Relaxed structures from a DFT study of interstitial H near the interface of HfO2/SiO2 on Si0.75Ge0.25(001) strained to Si

They can include metastable forms and reference structures, such as a clean host or a free molecule. Learned potentials proposed many of the starting structures, and made any amorphous part.

A periodic cell (Ge22H5Hf33O130Si100, charge +1), relaxed in r2SCAN:
290
Lattice="10.8885 0 0 0 10.8885 0 1.0626 -0.3853 38.1647" pbc="T T T"
O 2.829 2.781 0.092
O 8.301 8.147 0.136
Si 4.039 3.874 0.204
Si 9.469 9.279 0.18
Si 1.58 1.762 0.311
Si 1.988 7.065 0.271
Si 4.055 9.408 0.251
Si 7.195 6.989 0.381
Si 7.493 1.813 0.462
Si 9.132 3.585 0.465
Ge 2.813 0.069 1.521
Si 0.233 8.144 1.481
Si 8.505 0.063 1.612
Si 5.669 2.786 1.588
Si 3.062 5.519 1.619
Ge 5.576 8.199 1.598
Ge 0.051 2.766 1.747
Ge 8.292 5.399 1.718
Si 4.283 1.385 2.912
Si 9.798 6.799 2.944
Si 1.507 9.532 2.947
Ge 7.01 9.623 2.943
Ge 1.542 4.226 2.972
Si 6.902 4.102 3.115
Si 4.323 6.831 3.079
Si 9.747 1.308 3.151
Si 5.6 0.05 4.345
Ge 2.918 2.747 4.326
Si 2.896 8.209 4.347
Ge 8.39 8.169 4.328
Si 0.231 -0.04 4.438
Si 8.332 2.725 4.408
Si 0.189 5.516 4.418
Si 5.643 5.505 4.477
Si 6.965 1.367 5.726
Si 4.233 4.149 5.732
Si 1.551 6.867 5.737
Si 4.283 9.551 5.739
Si 1.551 1.387 5.759
Si 9.718 4.106 5.763
Si 7.032 6.841 5.808
Si 9.725 9.529 5.758
Si 2.897 0.008 7.103
Ge 8.352 0.024 7.126
Si 11.077 2.742 7.143
Ge 5.635 2.79 7.072
Ge 2.889 5.497 7.146
Si 8.398 5.479 7.16
Si 5.635 8.192 7.153
Ge 11.052 8.153 7.156
Si 4.055 1.604 8.336
Si 9.736 1.373 8.521
Si 1.499 4.141 8.528
Ge 6.996 4.131 8.55
Si 4.309 6.814 8.539
Si 7.049 9.492 8.53
Ge 1.548 9.559 8.55
Si 9.719 6.797 8.592
H 5.013 0.826 9.348
Si 11.025 0 9.914
Ge 8.363 2.698 9.944
Si 2.88 2.855 9.918
Si 5.626 5.474 9.948
Ge 2.951 8.158 9.947
Si 11.074 5.457 9.954
Si 8.375 8.162 9.957
Si 5.91 10.69 10.169
Si 1.548 1.382 11.136
Si 9.701 4.105 11.297
Si 1.56 6.793 11.336
Si 6.989 6.814 11.302
Si 4.318 4.112 11.363
Si 4.337 9.494 11.354
Si 9.704 9.532 11.367
Si 7.075 1.358 11.473
Ge 2.961 0.113 12.527
Ge 11.06 2.648 12.558
Si 2.976 5.519 12.717
Ge 8.336 5.46 12.713
Si 11.103 8.168 12.695
Si 5.657 2.721 12.783
Ge 5.694 8.15 12.795
Si 8.376 -0.049 12.854
Ge 1.561 4.06 13.902
Si 1.649 9.587 13.888
Si 4.293 1.321 14.101
Si 9.793 1.313 14.101
Si 9.746 6.839 14.093
Si 6.984 4.089 14.182
Si 4.229 6.885 14.217
Ge 7.036 9.508 14.383
Si 0.559 0.161 15.329
Si 2.646 2.498 15.256
Si 8.712 2.953 15.347
Si 10.921 5.204 15.254
Si 3.256 8.754 15.374
Si 5.054 10.404 15.426
Si 5.834 5.736 15.478
Si 8.257 7.812 15.651
O 1.592 1.353 15.757
O 9.814 4.094 15.805
O 7.065 6.728 15.888
H 0.81 5.814 16.351
O 3.066 3.307 16.59
O 8.174 2.171 16.671
O 11.189 10.222 16.719
H 5.293 -0.045 16.83
O 2.467 8.629 16.831
O 5.103 5.401 16.889
O 8.904 8.058 17.134
Si 1.273 9.341 17.705
O 6.474 3.541 18.025
Si 2.591 3.365 18.143
Si 7.852 2.7 18.175
O 1.065 3.958 18.236
O 10.031 5.886 18.154
Si 5.313 4.636 18.296
Si 9.786 7.472 18.382
O 11.22 8.223 18.388
O 2.681 1.877 18.736
O 9.225 3.447 18.652
O 3.827 4.2 18.809
Si 10.5 4.471 18.823
O 1.965 10.247 18.844
O 7.427 1.488 19.125
O 5.957 5.56 19.452
Si 2.067 0.741 19.696
O 8.997 7.715 19.796
O 0.564 1.261 20.046
O 6.661 10.054 20.137
Si 7.524 0.529 20.415
O 10.726 4.725 20.386
O 9.124 0.25 20.578
O 2.932 0.556 21.037
Si 6.39 5.177 20.973
Si 10.382 1.02 21.212
O 7.833 4.513 21.229
Si 9.194 7.979 21.393
Hf 5.994 8.791 21.482
O 5.283 4.144 21.591
O 6.389 6.652 21.667
O 10.371 8.941 21.726
O 7.075 1.194 21.805
O 3.249 5.741 21.815
Hf 9.712 4.449 22
O 4.141 8.214 22.022
O 10.025 2.405 22.051
O 9.319 6.569 22.242
O 7.858 8.566 22.218
O 2.852 3.124 22.319
Si 3.886 4.35 22.348
O 1.544 7.68 22.303
O 11.03 0.265 22.492
Si 3.009 7.17 22.521
O 5.379 10.271 22.735
Hf 3.149 1.019 22.954
O 11.291 4.802 23.301
Hf 0.689 9.217 23.278
O 2.578 9.938 23.443
Hf 7.579 6.631 23.498
Hf 6.575 0.837 23.698
O 4.902 1.95 23.742
O 1.584 1.798 23.886
O 3.835 4.587 24.004
O 6.467 4.999 23.97
Hf 10.429 1.523 24.116
O 8.857 4.851 24.104
O 8.403 1.97 24.159
O 3.344 7.196 24.196
O 5.874 7.609 24.189
Hf 1.842 3.813 24.329
Hf 4.43 9.183 24.286
O 11.459 7.812 24.812
Hf 10.427 6.018 24.892
O 8.73 7.442 24.946
O 10.63 10.584 24.887
O 6.213 10.134 25.048
Hf 5.034 5.912 25.135
O 3.709 0.325 25.206
Hf 7.497 3.594 25.165
O 10.994 3.061 25.41
O 1.376 5.465 25.622
O 6.577 1.658 25.704
Hf 4.538 2.189 25.878
O 2.711 2.995 26.052
O 5.582 4 26.08
Hf 2.15 7.303 26.163
O 3.709 8.759 26.185
O 6.695 6.258 26.471
O 3.755 6.011 26.66
O 8.595 9.755 26.677
O 9.784 5.978 26.764
Hf 6.811 -0.262 26.914
Hf 8.291 7.574 26.94
Hf 10.513 10.405 26.941
O 1.446 0.761 27
O 1.272 9.105 27.019
O 7.99 3.743 27.057
Hf 3.01 10.461 27.055
O 9.915 1.438 27.181
Hf 0.93 2.701 27.308
O 4.683 0.873 27.504
O 6.489 8.796 27.709
Hf 6.501 4.901 28.04
O 1.935 6.886 28.222
O 9.966 7.929 28.173
O 7.258 1.115 28.346
O 10.382 3.897 28.355
Hf 8.868 2.479 28.526
O 2.233 3.773 28.471
O 4.896 3.649 28.598
Hf 3.37 5.455 28.641
O 8.015 6.157 28.699
Hf 9.947 5.838 28.901
O 5.215 6.369 28.999
O 2.761 9.704 29.015
O 10.61 10.319 29.025
Hf 0.826 8.497 29.126
Hf 5.588 1.864 29.351
O 0.914 1.85 29.498
Hf 5.757 8.309 29.538
O 7.288 3.453 29.552
O 5.398 10.463 29.806
O 3.721 1.49 30.049
Hf 2.346 2.951 30.348
O 11.058 6.923 30.268
O 9.266 1.866 30.425
O 2.896 5.097 30.53
O 7.374 8.187 30.517
Hf 10.888 0.475 30.733
Hf 3.596 10.344 30.665
O 9.524 4.652 30.885
O 4.391 8.45 31.039
O 0.913 9.347 31.036
O 5.841 2.487 31.387
Hf 7.917 3.227 31.538
O 1.937 0.843 31.752
O 1.043 3.674 31.8
Si 10.564 4.49 32.101
Si 7.698 8.391 32.085
O 3.488 3.365 32.221
O 7.062 4.913 32.219
Hf 11.15 7.852 32.28
O 9.869 0.076 32.427
O 2.378 7.198 32.41
O 9.158 7.831 32.361
O 7.446 9.939 32.458
Hf 2.499 5.17 32.599
Si 4.82 2.586 32.658
O 7.795 1.695 32.785
O 11.219 5.798 32.773
O 6.485 7.577 32.901
O 3.204 9.824 32.851
O 4.251 1.107 33.046
Si 8.395 0.231 33.064
Si 2.739 0.461 33.137
O 4.709 5.927 33.086
Hf 4.042 7.936 33.1
O 9.743 3.571 33.202
Si 6.358 5.924 33.228
O 5.427 3.311 33.992
O 11.192 8.705 34.079
O 1.913 0.767 34.457
O 2.419 5.171 34.568
O 7.169 5.825 34.646
O 8.248 0.046 34.692
Si 9.962 3.421 34.857
O 3.404 7.589 34.967
O 11.488 2.874 35.206
O 8.775 2.493 35.413
O 9.623 4.899 35.409
O 9.247 7.456 35.395
O 3.472 2.534 35.485
Si 5.098 2.788 35.511
Si 10.749 8.122 35.502
Si 1.939 1.954 35.566
Si 8.475 6.046 35.592
Si 2.424 6.427 35.579
Si 7.787 1.226 35.69
O 6.176 1.556 35.66
O 11.809 6.963 35.887
O 5.432 3.784 36.77
O 10.802 9.203 36.756
O 1.839 1.268 37.038
O 2.837 5.852 37.055
O 7.861 5.972 37.101
O 8.103 0.76 37.202
H 5.764 9.599 37.21
H 10.71 3.648 37.324
O 4 7.922 37.962

A periodic cell (Ge22H5Hf33O130Si100, charge +1), relaxed in r2SCAN:
290
Lattice="10.8885 0 0 0 10.8885 0 1.0626 -0.3853 38.1647" pbc="T T T"
O 2.854 2.792 0.115
Si 4.067 3.885 0.198
O 8.312 8.15 0.151
Si 9.484 9.278 0.189
Si 1.607 1.767 0.317
Si 2.012 7.101 0.253
Si 4.077 9.418 0.27
Si 7.21 6.987 0.39
Si 7.545 1.813 0.451
Si 9.175 3.588 0.473
Ge 2.819 0.07 1.539
Si 0.251 8.144 1.489
Si 8.529 0.063 1.628
Si 5.724 2.798 1.561
Si 3.107 5.567 1.59
Ge 5.589 8.192 1.616
Ge 8.315 5.396 1.724
Ge 0.078 2.747 1.768
Si 4.365 1.362 2.864
Ge 1.534 4.309 2.905
Si 9.81 6.799 2.959
Si 1.524 9.521 2.969
Ge 7.018 9.629 2.958
Si 6.928 4.1 3.127
Si 4.344 6.829 3.112
Si 9.761 1.306 3.185
Ge 3.186 3.011 4.101
Ge 8.38 8.153 4.336
Si 5.619 0.051 4.381
Si 8.339 2.719 4.434
Si 0.202 5.52 4.442
Si 2.909 8.204 4.374
Si 5.671 5.495 4.507
Si 0.19 10.778 4.463
H 2.099 2.03 4.917
Si 6.977 1.37 5.763
Si 9.73 4.097 5.779
Si 4.301 4.155 5.839
Si 7.045 6.836 5.837
Si 1.562 6.864 5.763
Si 4.285 9.548 5.766
Si 9.692 9.482 5.8
Si 1.381 1.162 6.019
Si 2.989 -0.003 7.226
Ge 8.335 -0.003 7.158
Ge 5.615 2.704 7.166
Si 11.034 2.747 7.23
Ge 2.882 5.492 7.182
Si 8.407 5.471 7.183
Ge 11.053 8.135 7.187
Si 5.649 8.194 7.176
Si 4.285 1.379 8.619
Si 9.69 1.357 8.578
Si 1.538 4.102 8.578
Ge 6.991 4.124 8.559
Si 4.306 6.821 8.563
Si 9.712 6.791 8.622
Ge 1.543 9.544 8.582
Si 6.991 9.53 8.584
Si 11.019 -0.002 9.943
Si 2.935 2.791 9.933
Si 5.677 0.023 9.958
Ge 8.325 2.7 9.99
Si 11.08 5.441 9.975
Si 5.619 5.469 9.963
Ge 2.95 8.161 9.988
Si 8.347 8.178 9.963
Si 1.538 1.391 11.16
Si 9.686 4.107 11.313
Si 6.972 6.825 11.312
Si 4.358 9.558 11.313
Si 6.976 1.335 11.431
Si 4.299 4.113 11.383
Si 1.545 6.795 11.355
Si 9.678 9.535 11.379
Ge 2.943 0.1 12.534
Ge 11.039 2.651 12.572
Si 2.962 5.526 12.729
Ge 8.318 5.469 12.72
Si 11.08 8.172 12.706
Si 8.318 -0.033 12.824
Si 5.641 2.726 12.793
Ge 5.668 8.185 12.772
Ge 1.548 4.064 13.908
Si 1.63 9.588 13.897
Si 4.269 1.322 14.105
Si 9.751 1.308 14.089
Si 9.729 6.841 14.103
Si 6.968 4.095 14.188
Si 4.221 6.905 14.207
Ge 7.017 9.515 14.377
Si 0.526 0.163 15.325
Si 2.622 2.494 15.258
Si 8.695 2.957 15.347
Si 10.906 5.205 15.259
Si 3.24 8.76 15.378
Si 5.037 10.409 15.429
Si 5.819 5.75 15.474
Si 8.239 7.824 15.652
O 1.547 1.367 15.756
O 9.804 4.091 15.81
O 7.047 6.742 15.896
H 0.794 5.816 16.357
O 3.051 3.302 16.592
O 8.161 2.176 16.674
O 11.168 10.226 16.721
H 5.28 -0.045 16.834
O 2.451 8.63 16.837
O 5.088 5.407 16.885
O 8.887 8.066 17.138
Si 1.256 9.346 17.703
O 6.461 3.548 18.032
Si 2.579 3.369 18.142
Si 7.84 2.707 18.175
O 1.053 3.961 18.238
O 10.016 5.892 18.158
Si 5.299 4.644 18.291
Si 9.77 7.479 18.381
O 11.203 8.23 18.395
O 2.674 1.885 18.744
O 9.212 3.453 18.657
O 3.814 4.208 18.808
Si 10.488 4.475 18.821
O 1.949 10.253 18.844
O 7.417 1.496 19.129
O 5.942 5.568 19.452
Si 2.055 0.745 19.694
O 8.983 7.718 19.801
O 11.443 1.269 20.049
O 6.654 10.058 20.139
Si 7.517 0.534 20.414
O 10.717 4.729 20.386
O 9.116 0.252 20.582
O 2.92 0.556 21.037
Si 6.381 5.18 20.969
Si 10.374 1.023 21.213
O 7.824 4.519 21.23
Si 9.185 7.981 21.395
Hf 5.988 8.791 21.477
O 5.277 4.145 21.591
O 6.379 6.652 21.67
O 10.361 8.943 21.733
O 7.068 1.198 21.807
O 3.243 5.743 21.819
Hf 9.704 4.452 21.996
O 4.138 8.216 22.036
O 10.017 2.407 22.056
O 9.313 6.571 22.246
O 7.848 8.566 22.221
O 2.846 3.126 22.321
Si 3.881 4.351 22.348
O 1.539 7.682 22.305
O 11.024 0.267 22.493
Si 3.003 7.17 22.525
O 5.376 10.27 22.735
Hf 3.142 1.02 22.95
O 11.284 4.803 23.302
Hf 0.683 9.22 23.279
O 2.572 9.941 23.447
Hf 7.571 6.628 23.497
Hf 6.569 0.836 23.696
O 4.896 1.949 23.742
O 1.58 1.799 23.887
O 3.831 4.586 24.005
O 6.461 4.996 23.974
Hf 10.424 1.525 24.115
O 8.851 4.851 24.108
O 8.398 1.97 24.163
O 3.336 7.193 24.201
O 5.868 7.605 24.197
Hf 1.837 3.814 24.327
Hf 4.426 9.18 24.283
O 11.453 7.815 24.814
Hf 10.422 6.019 24.889
O 8.724 7.442 24.946
O 10.627 10.588 24.889
O 6.21 10.133 25.048
Hf 5.028 5.91 25.137
O 3.706 0.325 25.21
Hf 7.493 3.594 25.167
O 10.99 3.061 25.412
O 1.371 5.466 25.622
O 6.572 1.657 25.705
Hf 4.533 2.189 25.876
O 2.706 2.998 26.053
O 5.578 3.999 26.086
Hf 2.145 7.304 26.162
O 3.705 8.759 26.185
O 6.692 6.258 26.476
O 3.75 6.011 26.663
O 8.594 9.756 26.677
O 9.781 5.98 26.764
Hf 6.81 -0.261 26.911
Hf 8.289 7.573 26.938
Hf 10.512 10.406 26.94
O 1.445 0.763 27.005
O 1.27 9.106 27.021
O 7.987 3.742 27.06
Hf 3.01 10.462 27.054
O 9.915 1.439 27.184
Hf 0.929 2.703 27.306
O 4.679 0.878 27.507
O 6.488 8.798 27.709
Hf 6.5 4.902 28.043
O 1.929 6.886 28.224
O 9.965 7.93 28.175
O 7.257 1.116 28.346
O 10.381 3.898 28.358
Hf 8.867 2.48 28.525
O 2.231 3.776 28.473
O 4.894 3.652 28.608
Hf 3.368 5.458 28.641
O 8.014 6.155 28.703
Hf 9.947 5.841 28.899
O 5.214 6.373 29.001
O 2.761 9.702 29.015
O 10.61 10.319 29.028
Hf 0.825 8.498 29.126
Hf 5.588 1.864 29.349
O 0.917 1.852 29.505
Hf 5.76 8.31 29.537
O 7.288 3.453 29.555
O 5.397 10.462 29.807
O 3.722 1.489 30.056
Hf 2.351 2.953 30.349
O 11.056 6.927 30.272
O 9.266 1.865 30.427
O 2.897 5.1 30.534
O 7.377 8.19 30.519
Hf 10.891 0.476 30.732
Hf 3.594 10.343 30.665
O 9.528 4.649 30.893
O 4.394 8.45 31.04
O 0.92 9.349 31.038
O 5.848 2.482 31.389
Hf 7.92 3.227 31.537
O 1.94 0.844 31.76
O 1.05 3.676 31.805
Si 10.57 4.491 32.106
Si 7.703 8.395 32.086
O 3.497 3.367 32.224
O 7.069 4.913 32.225
Hf 11.155 7.855 32.28
O 9.875 0.076 32.429
O 2.384 7.199 32.411
O 9.163 7.837 32.366
O 7.449 9.943 32.459
Hf 2.505 5.171 32.598
Si 4.827 2.585 32.658
O 7.804 1.699 32.794
O 11.225 5.801 32.776
O 6.492 7.579 32.906
O 3.21 9.825 32.854
Si 8.401 0.233 33.064
Si 2.745 0.462 33.141
O 4.256 1.109 33.056
O 4.718 5.928 33.093
Hf 4.05 7.938 33.095
O 9.757 3.574 33.214
Si 6.367 5.926 33.232
O 5.441 3.306 33.992
O 11.2 8.705 34.084
O 1.926 0.769 34.467
O 2.426 5.172 34.571
O 8.259 0.045 34.693
O 7.181 5.826 34.651
Si 9.978 3.424 34.864
O 3.409 7.596 34.964
O 11.505 2.877 35.22
O 8.795 2.492 35.424
O 9.634 4.898 35.426
O 9.257 7.457 35.406
O 3.49 2.533 35.496
Si 5.116 2.786 35.511
Si 10.758 8.123 35.507
Si 1.955 1.957 35.572
Si 8.485 6.047 35.599
Si 2.433 6.433 35.573
Si 7.808 1.224 35.693
O 6.196 1.559 35.675
O 11.818 6.963 35.894
O 5.448 3.79 36.765
O 10.813 9.201 36.765
O 1.862 1.276 37.049
O 2.858 5.868 37.053
O 7.87 5.975 37.111
O 8.138 0.75 37.202
H 10.779 3.66 37.345
H 5.808 9.637 37.255
O 4.007 7.968 37.936

A periodic cell (Ge22H5Hf33O130Si100, net moment 1 μB), relaxed in r2SCAN:
290
Lattice="10.8885 0 0 0 10.8885 0 1.0626 -0.3853 38.1647" pbc="T T T"
O 2.873 2.797 0.06
O 8.331 8.176 0.112
Si 4.064 3.92 0.186
Si 9.519 9.293 0.174
Si 1.619 1.786 0.314
Si 2.007 7.076 0.298
Si 4.08 9.409 0.27
Si 7.23 7.015 0.389
Si 7.527 1.834 0.469
Si 9.17 3.607 0.477
Ge 2.842 0.083 1.529
Si 0.26 8.157 1.509
Si 8.59 0.09 1.585
Si 5.706 2.859 1.553
Si 3.081 5.531 1.645
Ge 5.603 8.209 1.622
Ge 8.325 5.425 1.726
Ge 0.094 2.787 1.758
Si 4.305 1.481 2.848
Ge 7.108 9.638 2.883
Ge 1.568 4.237 3.009
Si 9.819 6.813 2.974
Si 1.537 9.549 2.976
Si 6.936 4.127 3.128
Si 4.355 6.832 3.114
Si 9.794 1.323 3.169
Si 5.869 0.325 4.086
Ge 2.941 2.745 4.36
Si 8.379 2.756 4.423
Si 0.19 5.509 4.445
Si 2.871 8.163 4.374
Ge 8.398 8.181 4.355
Si 0.263 -0.031 4.474
Si 5.655 5.486 4.517
H 4.971 10.233 5.044
Si 1.598 1.366 5.812
Si 7.027 1.429 5.761
Si 4.259 4.113 5.789
Si 9.743 4.109 5.801
Si 1.543 6.835 5.772
Si 7.036 6.84 5.835
Si 9.743 9.529 5.781
Si 4.056 9.311 6.05
Ge 8.342 -0.006 7.142
Ge 5.595 2.713 7.15
Si 0.206 2.723 7.173
Ge 2.895 5.468 7.176
Si 8.396 5.472 7.186
Ge 11.051 8.144 7.184
Si 2.899 0.036 7.251
Si 5.649 8.122 7.256
Si 9.72 1.361 8.54
Si 4.286 1.363 8.608
Si 1.535 4.091 8.568
Ge 6.98 4.112 8.556
Si 4.295 6.767 8.605
Si 9.706 6.796 8.617
Si 6.995 9.532 8.584
Ge 1.511 9.553 8.604
Si 2.933 2.777 9.926
Si 5.676 0.018 9.958
Si 10.985 -0.01 9.96
Ge 8.341 2.69 9.963
Si 5.61 5.424 9.996
Si 11.08 5.438 9.964
Ge 2.941 8.159 9.982
Si 8.34 8.173 9.968
Si 1.532 1.379 11.155
Si 9.685 4.102 11.3
Si 6.964 6.812 11.312
Si 4.354 9.547 11.309
Si 6.986 1.331 11.421
Si 4.289 4.078 11.403
Si 1.541 6.79 11.353
Si 9.658 9.528 11.397
Ge 2.938 0.089 12.532
Ge 11.037 2.647 12.565
Si 2.955 5.514 12.729
Ge 8.317 5.459 12.714
Si 11.074 8.164 12.708
Si 8.306 -0.038 12.835
Si 5.643 2.703 12.798
Ge 5.662 8.176 12.771
Ge 1.54 4.055 13.911
Si 1.625 9.578 13.9
Si 4.268 1.304 14.107
Si 9.75 1.305 14.088
Si 9.723 6.831 14.103
Si 6.967 4.085 14.184
Si 4.215 6.893 14.206
Ge 7.005 9.508 14.381
Si 0.525 0.16 15.324
Si 2.621 2.483 15.253
Si 8.695 2.954 15.344
Si 10.9 5.197 15.26
Si 3.232 8.745 15.379
Si 5.024 10.392 15.438
Si 5.818 5.741 15.467
Si 8.23 7.816 15.647
O 1.548 1.358 15.77
O 9.799 4.086 15.83
O 7.042 6.731 15.911
H 0.785 5.809 16.362
O 3.054 3.29 16.594
O 8.158 2.175 16.679
O 11.164 10.225 16.728
H 5.259 -0.066 16.847
O 2.443 8.618 16.847
O 5.088 5.393 16.885
O 8.878 8.058 17.141
Si 1.25 9.341 17.701
Si 2.58 3.362 18.138
O 6.462 3.543 18.06
Si 7.842 2.702 18.176
O 1.054 3.953 18.247
O 10.012 5.888 18.174
Si 5.296 4.64 18.29
Si 9.764 7.477 18.379
O 11.195 8.231 18.406
O 9.213 3.445 18.673
O 2.675 1.881 18.754
O 3.812 4.202 18.813
Si 10.489 4.469 18.821
O 1.942 10.244 18.852
O 7.425 1.487 19.132
O 5.932 5.57 19.456
Si 2.052 0.738 19.693
O 8.978 7.716 19.806
O 11.441 1.265 20.055
O 6.654 10.054 20.145
Si 7.517 0.53 20.416
O 10.719 4.72 20.391
O 9.114 0.244 20.598
O 2.914 0.55 21.043
Si 6.376 5.177 20.967
Si 10.374 1.019 21.218
O 7.821 4.519 21.235
Si 9.183 7.976 21.396
Hf 5.988 8.784 21.477
O 5.275 4.142 21.596
O 6.375 6.648 21.674
O 10.356 8.939 21.745
O 7.064 1.196 21.809
O 3.24 5.74 21.822
Hf 9.703 4.448 21.994
O 4.136 8.214 22.041
O 10.016 2.402 22.063
O 7.845 8.559 22.226
O 2.842 3.123 22.325
Si 3.878 4.348 22.35
O 9.312 6.566 22.25
O 1.537 7.679 22.31
O 11.026 0.264 22.499
Si 3.001 7.168 22.528
O 5.377 10.264 22.737
Hf 3.139 1.016 22.95
O 11.281 4.799 23.305
Hf 0.681 9.218 23.284
Hf 7.57 6.623 23.498
O 2.572 9.937 23.451
Hf 6.567 0.833 23.696
O 4.894 1.945 23.743
O 1.578 1.796 23.892
O 3.829 4.583 24.008
O 6.458 4.992 23.976
Hf 10.423 1.522 24.12
O 8.848 4.848 24.113
O 8.397 1.965 24.166
O 3.334 7.19 24.204
O 5.867 7.601 24.2
Hf 1.834 3.811 24.329
Hf 4.426 9.177 24.285
O 11.451 7.812 24.819
Hf 10.42 6.017 24.891
O 8.721 7.44 24.948
O 10.624 10.583 24.893
Hf 5.027 5.906 25.14
O 6.209 10.13 25.05
O 3.706 0.321 25.212
Hf 7.491 3.59 25.169
O 10.989 3.058 25.415
O 1.37 5.464 25.624
O 6.57 1.654 25.705
Hf 4.531 2.184 25.877
O 2.706 2.994 26.055
O 5.577 3.995 26.087
Hf 2.145 7.301 26.165
O 3.705 8.756 26.187
O 6.691 6.255 26.477
O 3.749 6.007 26.664
O 8.59 9.755 26.68
O 9.781 5.98 26.765
Hf 6.806 -0.261 26.915
Hf 8.288 7.572 26.941
Hf 10.509 10.403 26.947
O 1.444 0.759 27.004
O 1.27 9.104 27.023
O 7.987 3.742 27.059
Hf 3.009 10.458 27.058
O 9.914 1.436 27.184
Hf 0.93 2.699 27.312
O 4.681 0.873 27.506
O 6.483 8.797 27.71
Hf 6.501 4.901 28.047
O 1.935 6.888 28.225
O 9.965 7.932 28.173
O 7.258 1.117 28.346
O 10.381 3.897 28.354
Hf 8.868 2.479 28.529
O 2.232 3.776 28.473
O 4.895 3.653 28.609
Hf 3.37 5.457 28.648
O 8.015 6.158 28.702
Hf 9.947 5.839 28.903
O 5.216 6.372 29.002
O 2.762 9.704 29.019
O 10.609 10.32 29.03
Hf 0.826 8.498 29.129
Hf 5.589 1.864 29.355
O 0.917 1.851 29.5
Hf 5.758 8.312 29.543
O 7.292 3.457 29.553
O 5.401 10.467 29.811
O 3.72 1.49 30.048
O 11.062 6.922 30.265
O 9.27 1.868 30.425
Hf 2.349 2.954 30.351
O 2.895 5.098 30.534
O 7.378 8.195 30.517
Hf 10.892 0.477 30.739
Hf 3.597 10.345 30.672
O 9.533 4.655 30.882
O 4.394 8.454 31.04
O 0.916 9.347 31.037
O 5.845 2.49 31.382
Hf 7.922 3.233 31.542
O 1.94 0.841 31.753
O 1.047 3.67 31.804
Si 10.57 4.49 32.101
Si 7.707 8.395 32.086
O 3.494 3.364 32.218
O 7.07 4.921 32.216
Hf 11.161 7.851 32.285
O 9.873 0.087 32.432
O 2.388 7.195 32.412
O 9.167 7.832 32.353
O 7.457 9.942 32.459
Hf 2.507 5.168 32.612
Si 4.826 2.585 32.656
O 7.795 1.697 32.777
O 11.23 5.796 32.773
O 6.494 7.581 32.901
O 3.205 9.823 32.853
O 4.257 1.102 33.032
Si 8.398 0.238 33.072
Si 2.743 0.461 33.141
O 4.721 5.931 33.087
Hf 4.048 7.937 33.111
O 9.743 3.577 33.199
Si 6.37 5.928 33.233
O 5.441 3.312 33.979
O 11.206 8.712 34.069
O 1.919 0.772 34.459
O 2.447 5.172 34.575
O 7.184 5.832 34.646
O 8.242 0.06 34.696
Si 9.97 3.43 34.859
O 3.415 7.59 34.97
O 11.498 2.881 35.193
O 8.778 2.505 35.401
O 9.634 4.91 35.402
O 9.262 7.468 35.376
O 3.48 2.545 35.456
Si 5.104 2.81 35.51
Si 10.767 8.124 35.497
Si 1.95 1.964 35.569
Si 8.489 6.06 35.599
Si 2.44 6.426 35.594
Si 7.793 1.241 35.703
O 6.183 1.58 35.669
O 11.815 6.947 35.855
O 5.424 3.836 36.736
O 10.851 9.202 36.739
O 1.863 1.291 37.039
O 2.841 5.868 37.072
O 7.884 5.997 37.105
O 8.128 0.777 37.205
H 5.793 9.592 37.225
H 10.74 3.669 37.33
O 4.028 7.923 37.968
